Relaxed point defects in ZnGa2TeS3 (P1)

Each is one defect in a periodic cell, named by the atoms that it adds and removes. Nearby atoms may have rearranged, and its site needn't be the most stable one. Unless it was free, the lattice is the bulk crystal's, which may come from another functional.

Ga in place of one Te atom (Ga15S21Te6Zn7, charge -3), loosely relaxed in r2SCAN:
49
Lattice="2.831 8.326 5.4417 -8.3772 2.6534 5.569 -0.2855 -5.3536 10.7281" pbc="T T T"
Ga 0.142 2.652 2.524
S -1.453 1.474 4.038
S 1.216 4.304 4.008
Ga -0.12 0.18 5.301
Zn -2.938 2.722 5.328
Ga 0.057 5.645 5.419
Zn -8.182 2.794 5.774
S -4.314 1.36 6.749
S 1.356 6.987 6.754
Te -1.382 -1.458 6.896
Te -1.351 4.071 6.953
Ga -6.59 3.684 7.357
Ga -3.026 0.11 8.163
Ga -3.001 5.646 8.174
S -4.352 -1.294 9.421
S -1.692 1.517 9.389
S -4.345 4.168 9.384
S 1.323 4.286 9.394
S -1.584 6.943 9.484
S -4.147 9.663 9.526
S -7.214 1.368 9.55
Zn -0.295 0.084 10.649
Ga -2.91 -2.547 10.749
Zn -5.792 5.515 10.723
Zn -5.807 -0.035 10.823
Ga -2.927 2.95 10.787
Zn -0.173 5.551 10.752
Ga -2.808 8.378 10.83
S -1.668 -1.178 12.047
S -1.521 4.244 12.137
S -7.19 -1.383 12.173
S -7.116 4.169 12.15
Te 1.325 1.432 12.274
Te -4.227 1.346 12.4
Te -4.144 6.781 12.388
Ga -5.882 -2.613 13.641
Ga -5.884 2.921 13.649
Ga -0.209 3.053 13.612
Ga -5.752 8.366 13.687
S -4.578 -1.203 14.827
S -1.572 1.632 14.818
S -7.161 1.551 14.896
S -4.449 4.286 14.876
S 1.177 4.359 14.877
Zn -3.08 2.838 16.181
Ga -5.694 5.625 16.285
Ga -6.091 -0.041 16.46
S -4.48 1.557 17.486
Te -1.457 4.193 17.733

Ga in place of one Te atom (Ga15S21Te6Zn7, charge +2, atomic moments summing to 0.6 μB), relaxed in r2SCAN:
49
Lattice="2.831 8.326 5.4417 -8.3772 2.6534 5.569 -0.2855 -5.3536 10.7281" pbc="T T T"
Ga -0.001 2.707 2.905
S -1.44 1.389 4.076
S 1.289 4.22 4.066
Ga -0.058 0.133 5.395
Zn -2.892 2.72 5.41
Ga -0.048 5.601 5.394
S 1.29 7 6.719
S -4.397 1.526 6.837
Te -1.435 -1.418 6.94
Te -1.309 4.042 7.03
Ga -6.141 3.823 7.729
Ga -3.034 0.175 8.207
Ga -2.891 5.7 8.251
S -4.321 -1.277 9.438
S -1.619 1.49 9.439
S -7.154 1.58 9.406
S -4.366 4.267 9.449
S 1.332 4.382 9.396
S -1.555 7.036 9.544
S -4.098 9.813 9.608
Zn -5.821 0.022 10.718
Zn -0.216 0.016 10.699
Ga -2.986 -2.637 10.75
Ga -2.92 2.815 10.785
Zn -0.184 5.554 10.778
Ga -2.821 8.414 10.912
Zn -5.794 5.496 11.012
S -1.45 -1.481 12.034
S -7.235 -1.269 12.1
S -1.665 4.247 12.071
Te 1.314 1.44 12.275
S -7.127 4.088 12.325
Te -4.209 1.253 12.363
Te -4.1 6.824 12.499
Ga -5.924 -2.482 13.534
Ga -0.387 2.97 13.492
Ga -5.828 2.785 13.722
Ga -5.735 8.424 13.69
S 1.034 4.342 14.717
S -4.492 -1.209 14.832
S -1.673 1.562 14.804
S -4.484 4.239 14.894
S -7.134 1.322 14.982
Zn 2.136 2.63 15.749
Zn -3.101 2.857 16.18
Ga -5.672 0.089 16.301
Ga -5.718 5.657 16.255
S -4.509 1.573 17.613
Te -1.51 4.178 17.794

Ga in place of one Te atom (Ga15S21Te6Zn7, charge -2, atomic moments summing to 0.5 μB), relaxed in r2SCAN:
49
Lattice="2.831 8.326 5.4417 -8.3772 2.6534 5.569 -0.2855 -5.3536 10.7281" pbc="T T T"
Ga 0.105 2.664 2.735
S -1.46 1.476 4.113
S 1.243 4.281 4.064
Ga -0.102 0.16 5.352
Zn -2.956 2.726 5.408
Ga 0.026 5.619 5.444
Zn -8.297 2.61 5.629
S -4.363 1.408 6.806
S 1.327 6.971 6.758
Te -1.393 -1.445 6.948
Te -1.341 4.061 7.006
Ga -6.869 3.823 7.072
Ga -3.041 0.128 8.18
Ga -2.946 5.666 8.242
S -1.671 1.5 9.423
S 1.332 4.304 9.424
S -4.328 -1.297 9.454
S -7.205 1.431 9.53
S -4.304 4.228 9.464
S -1.543 6.976 9.532
S -4.136 9.622 9.489
Zn -0.278 0.027 10.679
Ga -2.899 -2.581 10.768
Zn -5.827 -0.019 10.798
Ga -2.931 2.902 10.788
Zn -5.773 5.504 10.843
Zn -0.163 5.551 10.789
Ga -2.808 8.39 10.868
S -1.609 -1.263 12.085
S -1.571 4.228 12.121
S -7.191 -1.364 12.174
S -7.11 4.137 12.228
Te 1.313 1.415 12.278
Te -4.218 1.323 12.39
Te -4.129 6.807 12.451
Ga -5.882 -2.594 13.637
Ga -0.269 3.002 13.591
Ga -5.853 2.878 13.692
Ga -5.752 8.39 13.72
S -4.526 -1.203 14.822
S -1.606 1.587 14.83
S 1.125 4.312 14.84
S -7.121 1.484 14.943
S -4.444 4.276 14.897
Zn -3.06 2.852 16.192
Ga -5.694 5.623 16.301
Ga -5.898 -0.006 16.433
S -4.441 1.553 17.525
Te -1.449 4.189 17.761

Ga in place of one Zn atom (Ga15S21Te7Zn6, charge +1), loosely relaxed in r2SCAN:
49
Lattice="2.831 8.326 5.4417 -8.3772 2.6534 5.569 -0.2855 -5.3536 10.7281" pbc="T T T"
Ga -0.098 2.825 2.731
S -1.422 1.461 4.017
S 1.303 4.195 4.042
Ga -0.082 0.119 5.297
Zn -2.912 2.714 5.39
Ga 0.03 5.63 5.438
S 1.375 6.967 6.728
S -4.313 1.381 6.75
Te -1.385 -1.425 6.918
Te -1.3 4.032 6.991
Te -6.832 3.932 7.057
Ga -3.024 0.135 8.183
Ga -2.917 5.645 8.22
S -4.351 -1.274 9.429
S -1.653 1.516 9.423
S 1.311 4.281 9.403
S -7.186 1.399 9.509
S -4.269 4.231 9.523
S -1.54 6.971 9.49
S -4.15 9.667 9.542
Ga -2.986 -2.594 10.743
Zn -0.267 0.09 10.703
Zn -5.823 -0.029 10.813
Ga -2.879 2.868 10.844
Zn -0.162 5.539 10.774
Ga -2.775 8.38 10.836
Ga -5.703 5.478 10.885
S -1.658 -1.238 12.067
S -1.566 4.234 12.143
S -7.224 -1.342 12.168
S -7.084 4.15 12.191
Te 1.336 1.407 12.298
Te -4.216 1.31 12.405
Te -4.111 6.784 12.457
Ga -5.932 -2.59 13.591
Ga -0.273 2.977 13.572
Ga -5.798 2.891 13.688
Ga -5.764 8.368 13.746
S -4.56 -1.219 14.838
S -1.599 1.553 14.818
S 1.096 4.357 14.804
S -7.162 1.497 14.896
S -4.439 4.277 14.899
Zn 2.481 2.931 16.07
Ga -5.809 0.17 16.206
Zn -3.074 2.836 16.175
Ga -5.703 5.627 16.296
S -4.492 1.527 17.533
Te -1.479 4.168 17.768

Ga in place of one Zn atom (Ga15S21Te7Zn6, charge -1), relaxed in r2SCAN:
49
Lattice="2.831 8.326 5.4417 -8.3772 2.6534 5.569 -0.2855 -5.3536 10.7281" pbc="T T T"
Ga -0.126 2.959 2.785
S 1.165 4.537 3.79
S -1.355 1.475 4.076
Ga 0.021 5.727 5.318
Ga -0.031 0.134 5.438
Zn -2.872 2.689 5.426
S 1.339 7.03 6.718
S -4.295 1.375 6.77
Te -1.417 -1.495 6.924
Te -1.177 4.077 6.882
S 0.976 1.363 7.094
Te -6.856 3.957 7.172
Ga -3.007 0.106 8.182
Ga -2.745 5.609 8.223
S -3.944 4.055 9.306
S -4.389 -1.292 9.391
S -1.58 1.414 9.434
S 1.322 4.335 9.367
S -7.21 1.406 9.542
S -1.479 7.026 9.503
S -4.12 9.724 9.586
Ga -6.101 5.048 10.505
Ga -3.021 -2.578 10.72
Zn -0.215 0.02 10.711
Zn -5.809 -0.005 10.781
Ga -2.776 2.845 10.78
Zn -0.16 5.542 10.757
Ga -2.801 8.335 10.897
S -1.715 -1.227 12.032
S -1.55 4.244 12.127
S -7.192 -1.325 12.154
Te 1.368 1.461 12.266
Te -4.277 6.727 12.276
Te -4.236 1.367 12.365
Ga -5.92 -2.546 13.627
Ga -0.265 3.017 13.562
Ga -5.727 8.375 13.657
Ga -5.874 2.826 13.757
S -1.665 1.707 14.818
S 1.107 4.371 14.827
S -4.517 -1.223 14.895
S -4.47 4.254 14.916
S -7.114 1.347 15.012
Zn 2.499 2.965 16.124
Zn -3.109 2.901 16.238
Ga -5.739 0.112 16.335
Ga -5.714 5.678 16.254
S -4.421 1.503 17.612
Te -1.47 4.204 17.807
